Relaxed surfaces of BaSAs7La6Th (P4/mmm)

Miller indices refer to the conventional cell with roughly a = 4.4 Å, c = 24.8 Å. A slab's termination, or an adsorbate's site, needn't be the most stable one. Unless it was free, the lattice is the bulk crystal's, which may come from another functional.

A (001) slab with BaS beyond the crystal's formula (As7Ba2La6S2Th), relaxed in r2SCAN+rVV10:
18
Lattice="4.358 0 0 0 4.358 0 0 0 40.5504" pbc="T T F"
Ba 0 0 7.901
S 2.179 2.179 8.06
As 0 0 11.097
La 2.179 2.179 11.057
La 0 0 14.149
As 2.179 2.179 14.156
La 2.179 2.179 17.198
As 0 0 17.294
Th 0 0 20.275
As 2.179 2.179 20.275
As 0 0 23.257
La 2.179 2.179 23.352
La 0 0 26.401
As 2.179 2.179 26.395
As 0 0 29.453
La 2.179 2.179 29.494
S 2.179 2.179 32.49
Ba 0 0 32.65

A (001) slab with As5Ba3La6S3Th beyond the crystal's formula (As26Ba6La24S6Th4), relaxed in r2SCAN+rVV10:
66
Lattice="4.358 0 0 0 8.716 0 0 0 65.3008" pbc="T T F"
Ba 0 4.358 7.966
Ba 0 0 8.138
S 2.179 2.166 8.193
S 2.179 6.55 8.193
As 0 4.358 11.138
La 2.179 2.269 11.158
La 2.179 6.447 11.158
As 2.179 2.163 14.147
As 2.179 6.553 14.147
La 0 0 14.215
La 0 4.358 14.229
La 2.179 2.183 17.22
La 2.179 6.533 17.22
As 0 0 17.267
As 0 4.358 17.299
Th 0 0 20.266
As 2.179 2.177 20.286
Th 0 4.358 20.275
As 2.179 6.539 20.286
As 0 0 23.246
As 0 4.358 23.255
La 2.179 2.179 23.357
La 2.179 6.537 23.357
La 0 0 26.398
As 2.179 2.179 26.399
La 0 4.358 26.4
As 2.179 6.537 26.399
As 0 0 29.421
As 0 4.358 29.423
La 2.179 2.179 29.503
La 2.179 6.537 29.503
Ba 0 0 32.65
S 2.179 2.179 32.65
Ba 0 4.358 32.65
S 2.179 6.537 32.65
La 2.179 2.179 35.797
La 2.179 6.537 35.797
As 0 0 35.88
As 0 4.358 35.878
La 0 0 38.903
As 2.179 2.179 38.902
La 0 4.358 38.901
As 2.179 6.537 38.902
La 2.179 2.179 41.944
La 2.179 6.537 41.944
As 0 4.358 42.046
As 0 0 42.055
Th 0 0 45.035
As 2.179 2.177 45.015
Th 0 4.358 45.026
As 2.179 6.539 45.015
As 0 0 48.033
As 0 4.358 48.002
La 2.179 2.183 48.081
La 2.179 6.533 48.081
La 0 0 51.086
La 0 4.358 51.072
As 2.179 2.163 51.153
As 2.179 6.553 51.153
La 2.179 2.269 54.143
La 2.179 6.447 54.143
As 0 4.358 54.162
S 2.179 2.166 57.108
S 2.179 6.55 57.108
Ba 0 0 57.163
Ba 0 4.358 57.335
